Relaxed point defects in TaNiPt (Ama2)

Each is one defect in a periodic cell, named by the atoms that it adds and removes. Nearby atoms may have rearranged, and its site needn't be the most stable one. Unless it was free, the lattice is the bulk crystal's, which may come from another functional.

One Ni vacancy (Ni15Pt16Ta16), relaxed in r2SCAN:
47
Lattice="0 -9.2822 0 0 4.6411 -8.1789 9.2167 -4.6411 0" pbc="T T T"
Ta 5.741 -3.555 -8.176
Ta 1.152 1.132 -8.174
Ta 5.78 1.087 -8.176
Pt 8.116 -8.031 -6.781
Pt 5.766 -5.936 -6.776
Pt 1.152 -5.822 -6.786
Pt 3.405 -3.39 -6.781
Pt 8.059 -3.375 -6.782
Pt 1.152 -1.297 -6.777
Pt 5.755 -1.295 -6.776
Pt 3.462 1.267 -6.782
Ni 5.753 -8.251 -5.379
Ni 3.445 -5.687 -5.374
Ni 8.094 -5.733 -5.368
Ni 5.768 -3.61 -5.379
Ni 3.426 -1.091 -5.368
Ni 8.075 -1.045 -5.374
Ni 1.152 1.084 -5.395
Ta 3.467 -8.059 -4.093
Ta 8.071 -8.06 -4.107
Ta 5.764 -5.878 -4.088
Ta 1.152 -5.828 -4.115
Ta 3.45 -3.419 -4.107
Ta 8.054 -3.418 -4.093
Ta 1.152 -1.191 -4.096
Ta 5.757 -1.236 -4.088
Pt 1.152 -3.554 -2.801
Pt 8.057 -10.344 -2.697
Pt 5.795 -8.253 -2.697
Pt 1.152 -8.19 -2.715
Pt 3.464 -5.703 -2.697
Pt 8.051 -5.673 -2.69
Pt 5.726 -3.612 -2.697
Pt 3.47 -1.032 -2.69
Ni 5.766 -10.57 -1.277
Ni 3.47 -8.009 -1.295
Ni 8.085 -8.014 -1.286
Ni 1.152 -5.859 -1.295
Ni 5.755 -5.929 -1.277
Ni 3.436 -3.373 -1.286
Ni 8.051 -3.368 -1.295
Ni 1.152 -1.262 -1.301
Ta 1.152 -8.154 -0.056
Ta 3.458 -10.386 -0.001
Ta 8.07 -10.378 0.001
Ta 3.45 -5.737 0.001
Ta 8.063 -5.745 -0.001
